Relaxed structures from a DFT study of Al on Ga's site at the intrinsic stacking fault on (111) in GaP (F-43m)

They can include metastable forms, forms that only their symmetry keeps from distorting, and reference structures, such as a clean host or a free molecule. Many lattices were held, and may come from another functional. Learned potentials proposed many of the starting structures, and made any amorphous part.

A periodic cell with the fault and a point defect at one site (1 Al, 95 Ga and 96 P atoms), relaxed in r2SCAN:
192
Lattice="11.5961 -6.695 0 0 13.3901 0 0 0 25.2799" pbc="T T T"
P 5.798 -3.346 2.35
P 9.664 -3.346 2.35
P 7.731 0.001 2.349
P 9.664 3.348 2.349
P 3.866 6.696 2.35
P 7.731 6.696 2.35
P 0 0 2.351
P 3.866 0 2.351
P 1.933 3.348 2.351
P 5.798 3.348 2.35
P 0.001 6.695 2.35
P 1.933 10.043 2.35
Ga 7.731 -4.462 3.139
Ga 1.933 -1.116 3.139
Ga 5.799 -1.115 3.139
Ga 9.664 -1.115 3.139
Ga 0 2.232 3.139
Ga 3.866 2.232 3.139
Ga 7.731 2.232 3.139
Ga 1.934 5.58 3.14
Ga 5.799 5.58 3.139
Ga 9.663 5.579 3.139
Ga 0.001 8.927 3.139
Ga 3.866 8.927 3.139
P 7.732 -4.462 5.506
P 1.933 -1.115 5.506
P 5.799 -1.115 5.506
P 9.664 -1.115 5.506
P 0 2.232 5.506
P 3.866 2.232 5.506
P 7.732 2.232 5.506
P 1.934 5.58 5.507
P 5.799 5.58 5.506
P 9.664 5.58 5.506
P 0.001 8.927 5.506
P 3.866 8.928 5.506
Ga 9.664 -5.579 6.295
Ga 3.866 -2.231 6.295
Ga 7.732 -2.231 6.295
Ga 1.934 1.117 6.295
Ga 5.799 1.116 6.295
Ga 9.664 1.117 6.295
Ga 0.001 4.464 6.295
Ga 3.866 4.464 6.295
Ga 7.732 4.464 6.295
Ga 1.934 7.812 6.295
Ga 5.799 7.811 6.295
Ga 0.001 11.159 6.295
P 9.664 -5.579 8.661
P 3.866 -2.231 8.661
P 7.732 -2.231 8.661
P 1.934 1.116 8.661
P 5.799 1.116 8.661
P 9.665 1.116 8.661
P 0.001 4.463 8.661
P 3.866 4.464 8.661
P 7.732 4.464 8.661
P 1.934 7.812 8.661
P 5.799 7.811 8.661
P 0.001 11.159 8.661
Ga 5.8 -3.347 9.454
Ga 9.665 -3.347 9.455
Ga 0.001 0 9.454
Ga 3.866 0.001 9.455
Ga 7.732 0 9.455
Ga 1.934 3.348 9.455
Ga 5.799 3.348 9.454
Ga 9.665 3.348 9.455
Ga 0.002 6.695 9.454
Ga 3.867 6.695 9.455
Ga 7.732 6.695 9.455
Ga 1.934 10.043 9.455
P 5.799 -3.348 11.832
P 9.664 -3.348 11.832
P 0.001 0 11.832
P 3.866 0 11.832
P 7.731 0 11.832
P 1.934 3.347 11.832
P 5.799 3.347 11.832
P 9.664 3.347 11.832
P 0.001 6.695 11.832
P 3.866 6.695 11.832
P 7.732 6.695 11.832
P 1.934 10.043 11.833
Ga 9.664 -5.579 12.628
Ga 3.866 -2.232 12.628
Ga 7.732 -2.232 12.628
Ga 1.933 1.116 12.628
Ga 5.799 1.116 12.628
Ga 9.664 1.116 12.628
Ga 0.001 4.463 12.628
Ga 3.866 4.463 12.628
Ga 7.731 4.463 12.628
Ga 1.934 7.811 12.628
Ga 5.799 7.811 12.628
Ga 0.001 11.158 12.628
P 9.664 -5.58 15.005
P 3.866 -2.232 15.005
P 7.731 -2.232 15.005
P 1.934 1.115 15.005
P 5.799 1.115 15.005
P 9.664 1.115 15.005
P 0.001 4.463 15.005
P 3.866 4.463 15.005
P 7.732 4.463 15.005
P 1.934 7.81 15.005
P 5.799 7.81 15.005
P 0.001 11.158 15.005
Ga 5.799 -3.348 15.796
Ga 9.664 -3.348 15.795
Ga 0.001 0 15.796
Ga 3.866 0 15.797
Ga 7.731 0 15.796
Ga 1.934 3.347 15.796
Ga 5.799 3.347 15.796
Ga 9.664 3.347 15.796
Ga 0.001 6.695 15.796
Ga 3.866 6.695 15.796
Ga 7.732 6.695 15.796
Ga 1.934 10.042 15.796
P 5.798 -3.348 18.162
P 9.663 -3.348 18.161
P 3.865 -0.001 18.162
P 7.731 0 18.162
P 1.932 3.346 18.162
P 5.798 3.347 18.161
P 9.663 3.347 18.162
P 0 6.694 18.162
P 3.865 6.694 18.162
P 7.73 6.694 18.162
P 1.933 10.041 18.161
P 0 13.388 18.162
Ga 11.594 -4.464 18.949
Ga 7.731 -4.464 18.95
Ga 5.799 -1.116 18.951
Ga 9.663 -1.117 18.95
Ga 3.866 2.231 18.951
Ga 7.731 2.231 18.951
Ga 1.933 5.578 18.95
Ga 5.798 5.578 18.95
Ga 9.663 5.578 18.95
Ga 0 8.926 18.95
Ga 3.866 8.926 18.951
Ga 1.933 12.272 18.951
P 7.73 -4.464 21.317
P 1.932 -1.112 21.319
P 5.798 -1.116 21.318
P 9.664 -1.116 21.317
P 0.003 2.229 21.318
P 3.861 2.229 21.319
P 7.731 2.231 21.318
P 1.932 5.579 21.317
P 5.798 5.579 21.317
P 9.662 5.579 21.317
P -0.001 8.925 21.317
P 3.865 8.926 21.318
Ga 9.662 -5.579 22.106
Ga 3.865 -2.232 22.106
Ga 7.732 -2.232 22.106
Al 1.932 1.115 22.106
Ga 5.798 1.116 22.106
Ga 9.663 1.115 22.107
Ga -0.001 4.462 22.106
Ga 3.866 4.464 22.107
Ga 7.73 4.463 22.107
Ga 1.933 7.81 22.107
Ga 5.798 7.81 22.107
Ga -0.001 11.156 22.106
P 9.664 -5.579 24.474
P 3.865 -2.231 24.474
P 7.731 -2.231 24.473
P 1.933 1.116 24.468
P 5.797 1.116 24.474
P 9.664 1.115 24.474
P 0 4.463 24.474
P 3.865 4.463 24.474
P 7.731 4.464 24.474
P 1.933 7.811 24.474
P 5.798 7.811 24.474
P 0 11.158 24.474
Ga 5.798 -3.347 25.263
Ga 9.663 -3.347 25.262
Ga 0.001 0 25.264
Ga 3.865 0.001 25.264
Ga 7.73 0.001 25.262
Ga 1.933 3.347 25.265
Ga 5.798 3.348 25.263
Ga 9.663 3.347 25.262
Ga 0 6.695 25.263
Ga 3.866 6.695 25.263
Ga 7.731 6.696 25.263
Ga 1.933 10.043 25.263

A periodic cell with the fault and a point defect at one site (1 Al, 95 Ga and 96 P atoms), relaxed in r2SCAN:
192
Lattice="11.5961 -6.695 0 0 13.3901 0 0 0 25.2799" pbc="T T T"
P 0 0 2.346
P 5.799 -3.347 2.351
P 9.664 -3.347 2.35
P 3.865 0 2.351
P 7.731 0 2.35
P 1.933 3.348 2.351
P 5.799 3.348 2.35
P 9.664 3.348 2.35
P 0.001 6.695 2.35
P 3.867 6.696 2.35
P 7.731 6.695 2.35
P 1.933 10.044 2.351
Ga 7.732 -4.463 3.139
Ga 1.932 -1.115 3.141
Ga 5.798 -1.115 3.139
Ga 9.664 -1.115 3.139
Ga 0.001 2.232 3.14
Ga 3.866 2.232 3.14
Ga 7.732 2.232 3.139
Ga 1.934 5.58 3.139
Ga 5.799 5.58 3.14
Ga 9.664 5.58 3.141
Ga 0 8.927 3.139
Ga 3.865 8.928 3.14
P 7.731 -4.463 5.506
P 1.933 -1.115 5.508
P 5.798 -1.116 5.507
P 9.664 -1.116 5.506
P 0 2.234 5.507
P 3.866 2.232 5.507
P 7.731 2.232 5.506
P 1.934 5.58 5.506
P 5.799 5.58 5.507
P 9.663 5.58 5.507
P 0 8.927 5.507
P 3.866 8.928 5.507
Ga 9.664 -5.578 6.295
Ga 3.866 -2.231 6.296
Ga 7.731 -2.231 6.295
Ga 1.933 1.117 6.295
Ga 5.799 1.116 6.295
Ga 9.664 1.116 6.295
Ga 0.001 4.465 6.295
Ga 3.866 4.464 6.295
Ga 7.731 4.463 6.296
Ga 1.933 7.812 6.295
Ga 5.798 7.811 6.295
Ga 0 11.159 6.295
P 9.663 -5.578 8.661
P 3.865 -2.231 8.662
P 7.731 -2.231 8.661
P 1.933 1.117 8.661
P 5.798 1.116 8.661
P 9.663 1.117 8.661
P 0 4.465 8.661
P 3.865 4.465 8.661
P 7.731 4.464 8.661
P 1.933 7.812 8.661
P 5.798 7.812 8.661
P 0 11.16 8.661
Ga 5.798 -3.346 9.455
Ga 9.664 -3.346 9.455
Ga 0 0.001 9.454
Ga 3.865 0.001 9.455
Ga 7.731 0.001 9.455
Ga 1.933 3.349 9.455
Ga 5.798 3.349 9.455
Ga 9.663 3.348 9.455
Ga 0 6.697 9.454
Ga 3.865 6.696 9.455
Ga 7.731 6.696 9.456
Ga 1.932 10.044 9.455
P 5.797 -3.347 11.833
P 9.663 -3.347 11.833
P -0.001 0.001 11.832
P 3.865 0.001 11.833
P 7.73 0.001 11.833
P 1.933 3.348 11.832
P 5.798 3.348 11.832
P 9.663 3.348 11.832
P 0 6.696 11.832
P 3.865 6.696 11.833
P 7.73 6.696 11.833
P 1.932 10.044 11.833
Ga 9.663 -5.578 12.629
Ga 3.865 -2.231 12.629
Ga 7.73 -2.231 12.629
Ga 1.932 1.117 12.628
Ga 5.797 1.116 12.629
Ga 9.663 1.117 12.628
Ga 0 4.464 12.628
Ga 3.865 4.464 12.628
Ga 7.73 4.464 12.628
Ga 1.932 7.812 12.628
Ga 5.798 7.812 12.629
Ga -0.001 11.159 12.628
P 9.663 -5.579 15.006
P 3.865 -2.231 15.006
P 7.731 -2.231 15.006
P 1.932 1.117 15.005
P 5.798 1.116 15.006
P 9.663 1.116 15.005
P 0 4.464 15.005
P 3.865 4.464 15.005
P 7.731 4.464 15.005
P 1.933 7.812 15.006
P 5.798 7.812 15.006
P 0 11.159 15.005
Ga 5.798 -3.347 15.796
Ga 9.664 -3.347 15.796
Ga 0 0.001 15.796
Ga 3.865 0.001 15.797
Ga 7.73 0.001 15.796
Ga 1.933 3.348 15.796
Ga 5.798 3.348 15.796
Ga 9.663 3.348 15.796
Ga 0 6.696 15.796
Ga 3.865 6.696 15.796
Ga 7.731 6.696 15.796
Ga 1.932 10.043 15.797
P 5.797 -3.347 18.162
P 9.663 -3.347 18.162
P -0.001 0.001 18.162
P 3.865 0 18.162
P 7.73 0 18.162
P 1.932 3.349 18.162
P 5.797 3.348 18.162
P 9.662 3.348 18.162
P 0 6.696 18.161
P 3.865 6.696 18.162
P 7.73 6.695 18.162
P 1.932 10.043 18.162
Ga 7.73 -4.463 18.95
Ga 3.865 2.232 18.95
Ga -0.001 8.927 18.95
Ga 1.932 -1.115 18.951
Ga 5.797 -1.115 18.951
Ga 9.663 -1.115 18.95
Ga 0 2.233 18.95
Ga 7.73 2.232 18.951
Ga 1.932 5.58 18.95
Ga 5.798 5.58 18.951
Ga 9.663 5.58 18.951
Ga 3.865 8.927 18.951
P 7.729 -4.462 21.316
P 1.932 -1.115 21.318
P 5.798 -1.116 21.318
P 9.663 -1.115 21.317
P 0 2.233 21.317
P 3.866 2.232 21.317
P 7.73 2.231 21.318
P 1.933 5.58 21.317
P 5.798 5.579 21.318
P 9.662 5.579 21.318
P 0 8.927 21.317
P 3.865 8.927 21.318
Ga 9.661 -5.577 22.104
Ga 3.864 -2.231 22.107
Ga 7.731 -2.231 22.107
Ga 1.934 1.118 22.106
Ga 5.798 1.116 22.107
Ga 9.663 1.117 22.106
Ga 0 4.465 22.106
Ga 3.865 4.464 22.107
Ga 7.73 4.463 22.107
Ga 1.933 7.812 22.107
Ga 5.798 7.811 22.107
Ga -0.001 11.157 22.106
P 9.667 -5.58 24.473
P 3.866 -2.231 24.474
P 7.731 -2.231 24.474
P 1.929 1.115 24.474
P 5.798 1.116 24.474
P 9.663 1.115 24.474
P -0.001 4.464 24.473
P 3.866 4.465 24.474
P 7.731 4.464 24.474
P 1.933 7.812 24.474
P 5.798 7.811 24.474
P 0 11.163 24.475
Ga 5.798 -3.347 25.264
Ga 9.662 -3.347 25.263
Al 0.001 0 25.262
Ga 3.866 0.002 25.263
Ga 7.73 0.001 25.263
Ga 1.934 3.349 25.263
Ga 5.798 3.348 25.263
Ga 9.664 3.347 25.262
Ga 0 6.696 25.263
Ga 3.865 6.696 25.263
Ga 7.731 6.697 25.262
Ga 1.933 10.043 25.263
